Relaxed structures from a DFT study of these cases:
- a 2-atom Au cluster on bare MgO(100)
- a single Au adatom on bare MgO(100)
- a 3-atom Au cluster on bare MgO(100)
- a 4-atom Au cluster on bare MgO(100)
- a 5-atom Au cluster on bare MgO(100)
- a 6-atom Au cluster on bare MgO(100)

They can include metastable forms and reference structures, such as a clean host or a free molecule. Learned potentials proposed many of the starting structures, and made any amorphous part.

A slab (Au5Mg48O48, net moment 1 μB), relaxed in r2SCAN+rVV10 with the first 32 atoms held:
101
Lattice="11.8655 0 0 0 11.8655 0 0 0 22.7" pbc="T T F"
O 1.465 1.476 2
O 4.431 1.476 2
O 7.398 1.476 2
O 10.364 1.476 2
Mg 2.948 2.96 2.04
Mg 5.915 2.96 2.04
Mg 8.881 2.96 2.04
Mg 11.847 2.96 2.04
O 1.465 4.443 2
O 4.431 4.443 2
O 7.398 4.443 2
O 10.364 4.443 2
Mg 2.948 5.926 2.04
Mg 5.915 5.926 2.04
Mg 8.881 5.926 2.04
Mg 11.847 5.926 2.04
O 1.465 7.409 2
O 4.431 7.409 2
O 7.398 7.409 2
O 10.364 7.409 2
Mg 2.948 8.892 2.04
Mg 5.915 8.892 2.04
Mg 8.881 8.892 2.04
Mg 11.847 8.892 2.04
O 1.465 10.376 2
O 4.431 10.376 2
O 7.398 10.376 2
O 10.364 10.376 2
Mg 2.948 11.859 2.04
Mg 5.915 11.859 2.04
Mg 8.881 11.859 2.04
Mg 11.847 11.859 2.04
Mg 1.47 1.479 4.121
Mg 4.431 1.479 4.118
Mg 7.393 1.479 4.121
Mg 10.364 1.479 4.124
O 2.949 2.961 4.117
O 5.914 2.961 4.117
O 8.881 2.959 4.12
O 11.847 2.958 4.12
Mg 1.466 4.443 4.12
Mg 4.431 4.443 4.119
Mg 7.397 4.443 4.12
Mg 10.364 4.443 4.12
O 2.949 5.925 4.118
O 5.914 5.925 4.117
O 8.881 5.927 4.12
O 11.847 5.927 4.12
Mg 1.47 7.406 4.121
Mg 4.431 7.406 4.118
Mg 7.393 7.406 4.121
Mg 10.364 7.407 4.124
O 2.947 8.892 4.121
O 5.916 8.892 4.121
O 8.883 8.9 4.135
O 11.845 8.9 4.135
Mg 1.471 10.376 4.107
Mg 4.431 10.376 4.125
Mg 7.392 10.376 4.107
Mg 10.364 10.376 4.106
O 2.947 11.859 4.122
O 5.916 11.859 4.121
O 8.883 11.851 4.135
O 11.845 11.851 4.135
Mg 0.006 0.049 6.231
Mg 2.973 0.013 6.221
Mg 5.89 0.012 6.221
Mg 8.857 0.049 6.231
O 1.473 1.485 6.226
O 4.431 1.485 6.233
O 7.39 1.485 6.225
O 10.364 1.48 6.234
Mg 2.949 2.966 6.206
Mg 5.913 2.966 6.206
Mg 8.879 2.97 6.208
Mg 11.85 2.97 6.208
O 1.465 4.443 6.235
O 4.431 4.443 6.235
O 7.398 4.443 6.235
O 10.364 4.443 6.235
Mg 2.949 5.92 6.206
Mg 5.913 5.92 6.206
Mg 8.879 5.915 6.208
Mg 11.85 5.915 6.208
O 1.473 7.401 6.226
O 4.431 7.401 6.233
O 7.39 7.401 6.226
O 10.364 7.406 6.234
Mg 0.006 8.836 6.231
Mg 8.857 8.837 6.231
Mg 2.973 8.873 6.221
Mg 5.89 8.873 6.221
O 1.49 10.375 6.209
O 4.431 10.376 6.227
O 7.372 10.375 6.208
O 10.364 10.375 6.239
Au 10.362 10.375 8.446
Au 1.241 10.375 8.548
Au 7.619 10.377 8.55
Au 9.027 10.379 10.75
Au 11.701 10.374 10.749

A slab (Au5Mg48O48, net moment 1 μB), relaxed in PBEsol with the first 32 atoms held:
101
Lattice="11.8655 0 0 0 11.8655 0 0 0 22.7" pbc="T T F"
O 1.465 1.476 2
O 4.431 1.476 2
O 7.398 1.476 2
O 10.364 1.476 2
Mg 2.948 2.96 2.04
Mg 5.915 2.96 2.04
Mg 8.881 2.96 2.04
Mg 11.847 2.96 2.04
O 1.465 4.443 2
O 4.431 4.443 2
O 7.398 4.443 2
O 10.364 4.443 2
Mg 2.948 5.926 2.04
Mg 5.915 5.926 2.04
Mg 8.881 5.926 2.04
Mg 11.847 5.926 2.04
O 1.465 7.409 2
O 4.431 7.409 2
O 7.398 7.409 2
O 10.364 7.409 2
Mg 2.948 8.892 2.04
Mg 5.915 8.892 2.04
Mg 8.881 8.892 2.04
Mg 11.847 8.892 2.04
O 1.465 10.376 2
O 4.431 10.376 2
O 7.398 10.376 2
O 10.364 10.376 2
Mg 2.948 11.859 2.04
Mg 5.915 11.859 2.04
Mg 8.881 11.859 2.04
Mg 11.847 11.859 2.04
Mg 1.468 1.48 4.12
Mg 4.432 1.479 4.124
Mg 7.394 1.478 4.116
O 2.939 2.962 4.136
O 5.928 2.958 4.143
O 11.847 2.955 4.142
Mg 1.466 4.446 4.138
Mg 4.431 4.448 4.128
Mg 7.396 4.444 4.142
Mg 10.364 4.447 4.135
O 2.948 5.928 4.13
O 5.916 5.926 4.13
O 8.882 5.924 4.132
O 11.845 5.927 4.132
Mg 1.466 7.41 4.136
Mg 4.431 7.408 4.135
Mg 7.397 7.408 4.131
Mg 10.363 7.408 4.133
O 2.941 8.892 4.134
O 5.919 8.887 4.124
O 8.884 8.894 4.132
O 11.847 8.896 4.138
Mg 1.465 10.371 4.13
Mg 4.432 10.367 4.124
Mg 7.398 10.373 4.137
Mg 10.364 10.373 4.14
O 2.93 11.855 4.139
O 5.931 11.863 4.134
O 8.877 0.003 4.151
Mg 10.364 1.477 4.15
O 8.875 2.95 4.151
O 11.854 11.861 4.155
O 4.433 1.471 6.157
Mg 11.832 2.991 6.244
O 4.432 4.474 6.25
Mg 2.944 5.936 6.234
Mg 5.919 5.937 6.232
Mg 8.878 5.933 6.23
Mg 11.849 5.931 6.23
Mg 2.964 8.874 6.249
Mg 5.918 8.882 6.227
Mg 8.876 8.886 6.23
Mg 11.835 8.871 6.238
O 4.442 10.346 6.207
Mg 3 11.84 6.248
Mg 5.878 11.811 6.242
O 1.423 1.492 6.306
O 10.364 1.48 6.281
Mg 2.979 3 6.261
Mg 5.878 2.997 6.265
Mg 8.902 2.989 6.253
O 7.401 4.446 6.265
O 1.46 4.452 6.255
O 10.364 4.453 6.271
O 1.463 7.409 6.268
O 4.436 7.405 6.263
O 7.4 7.41 6.263
O 10.361 7.407 6.266
O 1.44 10.355 6.295
O 7.402 10.372 6.258
O 10.362 10.367 6.276
Mg 8.898 11.832 6.255
Mg 11.82 11.847 6.265
O 7.444 1.48 6.378
Au 6.531 1.405 8.501
Au 2.203 1.505 8.524
Au 2.377 10.682 8.715
Au 4.407 2.936 9.075
Au 4.388 0.261 9.506

A slab (Au5Mg48O48, net moment 1 μB), relaxed in rev-vdW-DF2 with the first 32 atoms held:
101
Lattice="11.8655 0 0 0 11.8655 0 0 0 22.7" pbc="T T F"
O 1.465 1.476 2
O 4.431 1.476 2
O 7.398 1.476 2
O 10.364 1.476 2
Mg 2.948 2.96 2.04
Mg 5.915 2.96 2.04
Mg 8.881 2.96 2.04
Mg 11.847 2.96 2.04
O 1.465 4.443 2
O 4.431 4.443 2
O 7.398 4.443 2
O 10.364 4.443 2
Mg 2.948 5.926 2.04
Mg 5.915 5.926 2.04
Mg 8.881 5.926 2.04
Mg 11.847 5.926 2.04
O 1.465 7.409 2
O 4.431 7.409 2
O 7.398 7.409 2
O 10.364 7.409 2
Mg 2.948 8.892 2.04
Mg 5.915 8.892 2.04
Mg 8.881 8.892 2.04
Mg 11.847 8.892 2.04
O 1.465 10.376 2
O 4.431 10.376 2
O 7.398 10.376 2
O 10.364 10.376 2
Mg 2.948 11.859 2.04
Mg 5.915 11.859 2.04
Mg 8.881 11.859 2.04
Mg 11.847 11.859 2.04
Mg 1.47 1.478 4.135
Mg 4.428 1.475 4.147
Mg 7.395 1.477 4.128
Mg 4.43 4.447 4.144
O 2.948 5.928 4.149
O 5.916 5.926 4.148
O 8.882 5.925 4.15
O 11.846 5.926 4.15
Mg 7.397 7.409 4.148
O 2.944 8.89 4.149
O 5.918 8.889 4.144
O 8.883 8.894 4.15
O 11.845 8.893 4.15
Mg 1.466 10.373 4.149
Mg 4.429 10.369 4.145
O 8.878 0.002 4.165
Mg 10.366 1.477 4.164
O 2.94 2.961 4.152
O 5.927 2.958 4.157
O 8.877 2.953 4.164
O 11.848 2.955 4.159
Mg 1.467 4.445 4.155
Mg 7.397 4.445 4.157
Mg 10.365 4.447 4.151
Mg 1.466 7.41 4.151
Mg 4.43 7.41 4.153
Mg 10.364 7.409 4.15
Mg 7.398 10.373 4.154
Mg 10.365 10.373 4.154
O 2.934 11.856 4.153
O 5.93 11.862 4.15
O 11.85 11.864 4.164
O 4.432 1.467 6.196
O 4.438 10.352 6.249
O 1.432 1.485 6.334
O 10.365 1.479 6.309
Mg 2.974 2.989 6.295
Mg 5.881 2.991 6.289
Mg 8.903 2.988 6.283
Mg 11.835 2.986 6.279
O 1.461 4.449 6.288
O 7.4 4.445 6.294
O 4.432 4.468 6.279
O 10.365 4.452 6.3
Mg 2.944 5.935 6.272
Mg 5.918 5.936 6.27
Mg 8.879 5.933 6.268
Mg 11.849 5.931 6.268
O 1.463 7.41 6.298
O 4.433 7.407 6.297
O 7.399 7.41 6.295
O 10.362 7.409 6.297
Mg 2.956 8.884 6.287
Mg 5.915 8.886 6.267
Mg 8.877 8.887 6.268
Mg 11.841 8.879 6.269
O 1.446 10.364 6.292
O 7.401 10.376 6.29
O 10.363 10.368 6.304
Mg 2.982 11.829 6.298
Mg 5.88 11.818 6.275
Mg 8.899 11.835 6.286
Mg 11.828 11.844 6.29
O 7.441 1.483 6.382
Au 6.596 1.419 8.58
Au 2.211 1.499 8.639
Au 2.402 10.667 8.984
Au 4.421 2.989 9.129
Au 4.465 0.29 9.646

A slab (Au5Mg48O48, net moment 1 μB), relaxed in PBEsol with the first 32 atoms held:
101
Lattice="11.8655 0 0 0 11.8655 0 0 0 22.7" pbc="T T F"
O 1.465 1.476 2
O 4.431 1.476 2
O 7.398 1.476 2
O 10.364 1.476 2
Mg 2.948 2.96 2.04
Mg 5.915 2.96 2.04
Mg 8.881 2.96 2.04
Mg 11.847 2.96 2.04
O 1.465 4.443 2
O 4.431 4.443 2
O 7.398 4.443 2
O 10.364 4.443 2
Mg 2.948 5.926 2.04
Mg 5.915 5.926 2.04
Mg 8.881 5.926 2.04
Mg 11.847 5.926 2.04
O 1.465 7.409 2
O 4.431 7.409 2
O 7.398 7.409 2
O 10.364 7.409 2
Mg 2.948 8.892 2.04
Mg 5.915 8.892 2.04
Mg 8.881 8.892 2.04
Mg 11.847 8.892 2.04
O 1.465 10.376 2
O 4.431 10.376 2
O 7.398 10.376 2
O 10.364 10.376 2
Mg 2.948 11.859 2.04
Mg 5.915 11.859 2.04
Mg 8.881 11.859 2.04
Mg 11.847 11.859 2.04
Mg 1.469 1.48 4.136
Mg 4.431 1.48 4.133
Mg 7.393 1.48 4.136
Mg 10.364 1.479 4.139
O 2.949 2.961 4.13
O 5.914 2.961 4.13
O 8.881 2.958 4.132
O 11.847 2.958 4.132
Mg 1.466 4.443 4.133
Mg 4.431 4.443 4.133
Mg 7.397 4.443 4.133
Mg 10.364 4.443 4.134
O 2.949 5.925 4.13
O 5.914 5.925 4.13
O 8.881 5.927 4.132
O 11.847 5.927 4.132
Mg 1.469 7.406 4.136
Mg 4.431 7.406 4.133
Mg 7.393 7.406 4.137
Mg 10.364 7.406 4.139
O 2.946 8.893 4.136
O 5.916 8.893 4.136
Mg 1.47 10.376 4.119
Mg 4.431 10.376 4.141
Mg 7.392 10.376 4.119
Mg 10.364 10.376 4.118
O 2.946 11.858 4.137
O 5.916 11.858 4.136
O 8.883 8.901 4.152
O 11.845 8.901 4.152
O 8.883 11.85 4.152
O 11.845 11.85 4.152
Mg 2.95 2.967 6.23
Mg 5.913 2.967 6.23
Mg 8.879 2.972 6.232
Mg 11.85 2.972 6.232
Mg 2.95 5.918 6.231
Mg 5.913 5.918 6.231
Mg 8.879 5.914 6.232
Mg 11.85 5.914 6.232
O 1.495 10.376 6.243
O 7.368 10.376 6.243
Mg 2.974 0.016 6.251
Mg 5.889 0.015 6.251
Mg 0.004 0.053 6.265
Mg 8.859 0.053 6.265
O 1.474 1.488 6.256
O 4.431 1.487 6.263
O 7.389 1.488 6.256
O 10.364 1.485 6.262
O 1.465 4.443 6.264
O 4.431 4.443 6.264
O 7.398 4.443 6.264
O 10.364 4.443 6.263
O 1.474 7.398 6.256
O 4.431 7.398 6.263
O 7.389 7.398 6.256
O 10.364 7.4 6.262
Mg 0.004 8.832 6.265
Mg 8.859 8.832 6.265
Mg 2.974 8.87 6.251
Mg 5.889 8.87 6.251
O 4.431 10.376 6.26
O 10.364 10.376 6.269
Au 10.363 10.374 8.464
Au 1.223 10.375 8.552
Au 7.638 10.374 8.553
Au 9.032 10.371 10.759
Au 11.697 10.373 10.758

A slab (Au5Mg48O48, net moment 1 μB), relaxed in rev-vdW-DF2 with the first 32 atoms held:
101
Lattice="11.8655 0 0 0 11.8655 0 0 0 22.7" pbc="T T F"
O 1.465 1.476 2
O 4.431 1.476 2
O 7.398 1.476 2
O 10.364 1.476 2
Mg 2.948 2.96 2.04
Mg 5.915 2.96 2.04
Mg 8.881 2.96 2.04
Mg 11.847 2.96 2.04
O 1.465 4.443 2
O 4.431 4.443 2
O 7.398 4.443 2
O 10.364 4.443 2
Mg 2.948 5.926 2.04
Mg 5.915 5.926 2.04
Mg 8.881 5.926 2.04
Mg 11.847 5.926 2.04
O 1.465 7.409 2
O 4.431 7.409 2
O 7.398 7.409 2
O 10.364 7.409 2
Mg 2.948 8.892 2.04
Mg 5.915 8.892 2.04
Mg 8.881 8.892 2.04
Mg 11.847 8.892 2.04
O 1.465 10.376 2
O 4.431 10.376 2
O 7.398 10.376 2
O 10.364 10.376 2
Mg 2.948 11.859 2.04
Mg 5.915 11.859 2.04
Mg 8.881 11.859 2.04
Mg 11.847 11.859 2.04
Mg 4.431 1.48 4.148
O 2.949 2.961 4.147
O 5.914 2.961 4.147
O 8.881 2.958 4.15
O 11.847 2.958 4.15
Mg 4.431 4.443 4.15
O 2.949 5.925 4.147
O 5.914 5.925 4.147
O 8.881 5.927 4.15
O 11.847 5.927 4.15
Mg 4.431 7.406 4.149
Mg 1.47 10.376 4.136
Mg 7.393 10.376 4.136
Mg 10.364 10.376 4.132
Mg 1.469 1.48 4.152
Mg 7.394 1.48 4.152
Mg 10.364 1.479 4.155
Mg 1.466 4.443 4.15
Mg 7.397 4.443 4.15
Mg 10.364 4.443 4.151
Mg 1.469 7.406 4.152
Mg 7.394 7.406 4.153
Mg 10.364 7.406 4.156
O 2.946 8.892 4.151
O 5.916 8.892 4.151
O 8.884 8.901 4.167
O 11.844 8.901 4.167
Mg 4.431 10.376 4.156
O 2.946 11.859 4.152
O 5.916 11.859 4.151
O 8.884 11.85 4.168
O 11.844 11.85 4.168
Mg 0.003 0.047 6.296
Mg 2.972 0.013 6.282
Mg 5.891 0.013 6.282
Mg 8.859 0.047 6.296
O 1.472 1.485 6.286
O 4.431 1.485 6.292
O 7.39 1.485 6.286
O 10.364 1.481 6.294
Mg 2.95 2.966 6.268
Mg 5.913 2.966 6.268
Mg 8.879 2.97 6.271
Mg 11.849 2.97 6.271
O 1.465 4.443 6.294
O 4.431 4.443 6.294
O 7.398 4.443 6.294
O 10.364 4.443 6.295
Mg 2.95 5.92 6.268
Mg 5.913 5.92 6.268
Mg 8.879 5.915 6.271
Mg 11.849 5.915 6.271
O 1.473 7.4 6.286
O 4.431 7.4 6.292
O 7.39 7.4 6.286
O 10.364 7.405 6.294
Mg 0.003 8.839 6.296
Mg 8.859 8.839 6.296
Mg 2.972 8.872 6.283
Mg 5.891 8.872 6.283
O 1.488 10.376 6.27
O 4.431 10.376 6.287
O 7.375 10.376 6.269
O 10.364 10.376 6.319
Au 10.364 10.373 8.568
Au 1.254 10.373 8.659
Au 7.608 10.373 8.661
Au 9.014 10.367 10.899
Au 11.715 10.369 10.898

A slab (Au6Mg48O48), relaxed in r2SCAN+rVV10 with the first 32 atoms held:
102
Lattice="11.8655 0 0 0 11.8655 0 0 0 22.7" pbc="T T F"
O 1.465 1.476 2
O 4.431 1.476 2
O 7.398 1.476 2
O 10.364 1.476 2
Mg 2.948 2.96 2.04
Mg 5.915 2.96 2.04
Mg 8.881 2.96 2.04
Mg 11.847 2.96 2.04
O 1.465 4.443 2
O 4.431 4.443 2
O 7.398 4.443 2
O 10.364 4.443 2
Mg 2.948 5.926 2.04
Mg 5.915 5.926 2.04
Mg 8.881 5.926 2.04
Mg 11.847 5.926 2.04
O 1.465 7.409 2
O 4.431 7.409 2
O 7.398 7.409 2
O 10.364 7.409 2
Mg 2.948 8.892 2.04
Mg 5.915 8.892 2.04
Mg 8.881 8.892 2.04
Mg 11.847 8.892 2.04
O 1.465 10.376 2
O 4.431 10.376 2
O 7.398 10.376 2
O 10.364 10.376 2
Mg 2.948 11.859 2.04
Mg 5.915 11.859 2.04
Mg 8.881 11.859 2.04
Mg 11.847 11.859 2.04
Mg 1.468 1.479 4.123
Mg 4.427 1.477 4.12
Mg 7.397 1.475 4.106
Mg 10.366 1.476 4.124
O 5.923 2.947 4.118
O 8.88 2.949 4.126
O 2.937 2.959 4.12
O 11.847 2.963 4.126
Mg 1.468 4.443 4.122
Mg 4.418 4.443 4.104
Mg 7.397 4.443 4.117
Mg 10.367 4.443 4.122
O 2.937 5.926 4.12
O 5.923 5.939 4.118
O 8.88 5.936 4.126
O 11.847 5.923 4.126
Mg 1.468 7.407 4.123
Mg 4.427 7.409 4.12
Mg 7.397 7.41 4.106
Mg 10.366 7.41 4.125
O 2.947 8.895 4.117
O 5.924 8.892 4.126
O 8.879 8.891 4.128
O 11.846 8.892 4.121
Mg 1.467 10.376 4.121
Mg 4.426 10.376 4.119
Mg 7.399 10.376 4.127
Mg 10.371 10.376 4.118
O 2.947 11.856 4.117
O 5.924 11.859 4.126
O 8.88 11.86 4.128
O 11.846 11.859 4.121
O 4.417 4.443 6.146
O 1.462 1.477 6.238
O 4.435 1.462 6.205
O 10.363 1.474 6.242
Mg 2.958 2.949 6.241
Mg 11.841 2.947 6.213
Mg 5.864 3.002 6.21
Mg 8.898 2.981 6.217
O 7.405 4.443 6.177
O 10.369 4.443 6.24
Mg 2.959 5.937 6.241
Mg 5.863 5.883 6.21
Mg 8.899 5.904 6.217
Mg 11.841 5.939 6.213
O 1.463 7.409 6.239
O 4.435 7.424 6.206
O 10.363 7.412 6.242
Mg 2.945 8.892 6.208
Mg 5.89 8.915 6.212
Mg 8.91 8.916 6.213
Mg 11.858 8.892 6.208
O 1.466 10.375 6.237
O 4.425 10.375 6.233
O 7.401 10.376 6.241
O 10.374 10.376 6.239
Mg 5.89 11.836 6.212
Mg 8.91 11.835 6.212
Mg 2.945 11.86 6.208
Mg 11.858 11.859 6.208
O 7.43 1.431 6.298
O 1.435 4.443 6.272
O 7.431 7.455 6.298
Au 6.905 2.019 8.497
Au 6.906 6.867 8.495
Au 2.424 4.447 8.732
Au 4.61 3.066 9.274
Au 4.611 5.824 9.279
Au 6.93 4.444 9.543

A slab (Au6Mg48O48), relaxed in r2SCAN+rVV10 with the first 32 atoms held:
102
Lattice="11.8655 0 0 0 11.8655 0 0 0 22.7" pbc="T T F"
O 1.465 1.476 2
O 4.431 1.476 2
O 7.398 1.476 2
O 10.364 1.476 2
Mg 2.948 2.96 2.04
Mg 5.915 2.96 2.04
Mg 8.881 2.96 2.04
Mg 11.847 2.96 2.04
O 1.465 4.443 2
O 4.431 4.443 2
O 7.398 4.443 2
O 10.364 4.443 2
Mg 2.948 5.926 2.04
Mg 5.915 5.926 2.04
Mg 8.881 5.926 2.04
Mg 11.847 5.926 2.04
O 1.465 7.409 2
O 4.431 7.409 2
O 7.398 7.409 2
O 10.364 7.409 2
Mg 2.948 8.892 2.04
Mg 5.915 8.892 2.04
Mg 8.881 8.892 2.04
Mg 11.847 8.892 2.04
O 1.465 10.376 2
O 4.431 10.376 2
O 7.398 10.376 2
O 10.364 10.376 2
Mg 2.948 11.859 2.04
Mg 5.915 11.859 2.04
Mg 8.881 11.859 2.04
Mg 11.847 11.859 2.04
Mg 1.467 1.483 4.117
Mg 4.433 1.487 4.11
Mg 7.397 1.477 4.113
Mg 10.366 1.478 4.127
O 2.942 2.97 4.116
O 5.93 2.958 4.125
O 8.879 2.953 4.131
O 11.843 2.964 4.12
Mg 1.467 4.442 4.116
Mg 4.428 4.444 4.118
Mg 7.396 4.442 4.126
Mg 10.365 4.443 4.122
O 2.943 5.931 4.118
O 5.917 5.928 4.116
O 8.882 5.924 4.121
O 11.845 5.927 4.122
Mg 1.464 7.406 4.122
Mg 4.434 7.406 4.118
Mg 7.397 7.407 4.12
Mg 10.36 7.407 4.119
O 2.938 8.893 4.125
O 5.916 8.89 4.116
O 8.883 8.893 4.121
O 11.85 8.894 4.129
Mg 1.465 10.374 4.108
Mg 4.431 10.373 4.115
Mg 7.397 10.375 4.124
Mg 10.366 10.373 4.125
O 2.939 11.847 4.12
O 11.849 11.848 4.13
O 5.927 11.862 4.125
O 8.88 11.864 4.131
O 4.438 1.488 6.15
Mg 2.994 0.047 6.203
Mg 11.835 0.014 6.223
O 1.453 1.479 6.19
O 10.366 1.477 6.243
Mg 5.876 2.998 6.232
Mg 8.905 2.982 6.218
Mg 11.849 2.956 6.217
O 7.4 4.441 6.238
O 10.368 4.447 6.242
O 1.446 4.463 6.246
O 4.428 4.466 6.203
Mg 2.957 5.93 6.205
Mg 5.915 5.93 6.208
Mg 8.875 5.927 6.208
Mg 11.837 5.93 6.205
O 1.463 7.404 6.244
O 4.436 7.409 6.233
O 7.398 7.409 6.236
O 10.357 7.406 6.239
Mg 2.971 8.866 6.205
Mg 5.918 8.886 6.206
Mg 8.873 8.887 6.208
Mg 11.822 8.864 6.214
O 4.426 10.358 6.201
O 7.399 10.374 6.236
O 10.367 10.37 6.244
Mg 5.881 11.823 6.222
Mg 8.904 11.833 6.217
O 7.45 1.47 6.313
Mg 2.956 2.96 6.252
O 1.437 10.331 6.309
Au 6.58 1.44 8.502
Au 2.098 10.922 8.52
Au 2.323 4.156 8.824
Au 2.087 1.575 9.249
Au 4.393 0.149 9.291
Au 4.537 2.857 9.346

A slab (Au6Mg48O48), relaxed in r2SCAN+rVV10 with the first 32 atoms held:
102
Lattice="11.8655 0 0 0 11.8655 0 0 0 22.7" pbc="T T F"
O 1.465 1.476 2
O 4.431 1.476 2
O 7.398 1.476 2
O 10.364 1.476 2
Mg 2.948 2.96 2.04
Mg 5.915 2.96 2.04
Mg 8.881 2.96 2.04
Mg 11.847 2.96 2.04
O 1.465 4.443 2
O 4.431 4.443 2
O 7.398 4.443 2
O 10.364 4.443 2
Mg 2.948 5.926 2.04
Mg 5.915 5.926 2.04
Mg 8.881 5.926 2.04
Mg 11.847 5.926 2.04
O 1.465 7.409 2
O 4.431 7.409 2
O 7.398 7.409 2
O 10.364 7.409 2
Mg 2.948 8.892 2.04
Mg 5.915 8.892 2.04
Mg 8.881 8.892 2.04
Mg 11.847 8.892 2.04
O 1.465 10.376 2
O 4.431 10.376 2
O 7.398 10.376 2
O 10.364 10.376 2
Mg 2.948 11.859 2.04
Mg 5.915 11.859 2.04
Mg 8.881 11.859 2.04
Mg 11.847 11.859 2.04
Mg 1.464 1.476 4.126
Mg 4.432 1.475 4.106
Mg 7.399 1.475 4.119
Mg 10.362 1.478 4.125
O 2.948 2.949 4.127
O 5.906 2.946 4.116
O 8.893 2.96 4.121
O 11.846 2.964 4.129
Mg 1.463 4.443 4.126
Mg 4.432 4.443 4.118
Mg 7.407 4.443 4.105
Mg 10.362 4.443 4.118
O 2.948 5.936 4.127
O 5.906 5.939 4.117
O 8.893 5.926 4.121
O 11.847 5.922 4.129
Mg 1.464 7.41 4.126
Mg 4.432 7.41 4.107
Mg 7.399 7.41 4.119
Mg 10.362 7.407 4.125
O 2.95 8.891 4.128
O 5.906 8.892 4.125
O 8.882 8.895 4.116
O 11.849 8.891 4.121
Mg 1.459 10.376 4.119
Mg 4.431 10.376 4.127
Mg 7.402 10.376 4.12
Mg 10.363 10.376 4.121
O 2.95 11.86 4.128
O 5.906 11.859 4.125
O 8.882 11.856 4.116
O 11.849 11.86 4.121
O 7.407 4.443 6.141
O 1.467 1.473 6.244
O 7.394 1.46 6.202
O 10.366 1.475 6.238
Mg 8.857 2.936 6.236
Mg 11.86 2.942 6.219
Mg 2.936 2.981 6.222
Mg 5.958 3 6.213
O 1.463 4.443 6.242
O 4.424 4.443 6.177
Mg 2.936 5.905 6.222
Mg 5.958 5.886 6.214
Mg 8.857 5.95 6.237
Mg 11.86 5.944 6.219
O 1.468 7.412 6.245
O 7.394 7.426 6.203
O 10.366 7.41 6.238
Mg 2.923 8.915 6.215
Mg 5.937 8.913 6.214
Mg 8.884 8.894 6.209
Mg 11.838 8.894 6.209
O 1.455 10.376 6.24
O 4.429 10.377 6.242
O 7.404 10.376 6.234
O 10.364 10.375 6.237
Mg 2.922 11.837 6.214
Mg 5.937 11.838 6.213
Mg 8.884 11.857 6.209
Mg 11.838 11.857 6.209
O 4.403 1.435 6.291
O 10.401 4.443 6.293
O 4.404 7.451 6.293
Au 4.952 2.007 8.517
Au 4.946 6.86 8.521
Au 9.421 4.44 8.609
Au 7.256 3.067 9.264
Au 7.253 5.805 9.265
Au 4.917 4.433 9.541

A slab (Au6Mg48O48), relaxed in r2SCAN+rVV10 with the first 32 atoms held:
102
Lattice="11.8655 0 0 0 11.8655 0 0 0 22.7" pbc="T T F"
O 1.465 1.476 2
O 4.431 1.476 2
O 7.398 1.476 2
O 10.364 1.476 2
Mg 2.948 2.96 2.04
Mg 5.915 2.96 2.04
Mg 8.881 2.96 2.04
Mg 11.847 2.96 2.04
O 1.465 4.443 2
O 4.431 4.443 2
O 7.398 4.443 2
O 10.364 4.443 2
Mg 2.948 5.926 2.04
Mg 5.915 5.926 2.04
Mg 8.881 5.926 2.04
Mg 11.847 5.926 2.04
O 1.465 7.409 2
O 4.431 7.409 2
O 7.398 7.409 2
O 10.364 7.409 2
Mg 2.948 8.892 2.04
Mg 5.915 8.892 2.04
Mg 8.881 8.892 2.04
Mg 11.847 8.892 2.04
O 1.465 10.376 2
O 4.431 10.376 2
O 7.398 10.376 2
O 10.364 10.376 2
Mg 2.948 11.859 2.04
Mg 5.915 11.859 2.04
Mg 8.881 11.859 2.04
Mg 11.847 11.859 2.04
O 2.939 0.006 4.117
O 11.848 0.003 4.127
Mg 1.466 1.477 4.107
Mg 4.433 1.477 4.118
Mg 7.396 1.474 4.125
Mg 10.364 1.477 4.126
O 2.939 2.96 4.124
O 5.916 2.962 4.116
O 8.883 2.959 4.121
O 11.849 2.958 4.127
Mg 1.464 4.443 4.126
Mg 4.436 4.443 4.118
Mg 7.396 4.443 4.12
Mg 10.358 4.443 4.119
O 2.939 5.926 4.124
O 5.916 5.924 4.116
O 8.883 5.927 4.121
O 11.849 5.927 4.127
Mg 1.465 7.408 4.107
Mg 4.433 7.409 4.118
Mg 7.396 7.411 4.125
Mg 10.364 7.409 4.126
O 2.939 8.88 4.117
O 5.927 8.893 4.122
O 8.88 8.897 4.13
O 11.848 8.883 4.127
Mg 1.466 10.376 4.118
Mg 4.44 10.376 4.106
Mg 7.396 10.376 4.118
Mg 10.363 10.376 4.127
O 5.927 11.858 4.122
O 8.88 11.854 4.13
O 4.439 10.376 6.143
Mg 5.888 0.019 6.238
Mg 8.895 0.011 6.219
O 4.428 1.494 6.201
O 7.399 1.478 6.238
O 10.366 1.48 6.244
Mg 2.97 2.98 6.21
Mg 5.918 2.962 6.208
Mg 8.872 2.961 6.209
Mg 11.823 2.981 6.213
O 1.463 4.443 6.243
O 4.438 4.443 6.234
O 7.397 4.443 6.236
O 10.355 4.443 6.24
Mg 2.97 5.905 6.209
Mg 5.918 5.924 6.208
Mg 8.872 5.924 6.209
Mg 11.822 5.904 6.213
O 4.428 7.392 6.201
O 7.399 7.408 6.238
O 10.366 7.405 6.244
Mg 2.989 8.932 6.215
Mg 5.888 8.866 6.237
Mg 8.895 8.874 6.219
Mg 11.837 8.911 6.223
O 1.457 10.376 6.182
O 10.364 10.376 6.244
Mg 2.988 11.82 6.214
Mg 11.837 11.84 6.223
O 1.437 1.516 6.286
O 1.437 7.369 6.287
O 7.438 10.375 6.295
Au 2.059 0.982 8.537
Au 2.05 7.901 8.533
Au 6.487 10.37 8.591
Au 4.328 9.006 9.279
Au 4.333 11.74 9.279
Au 1.976 10.373 9.443
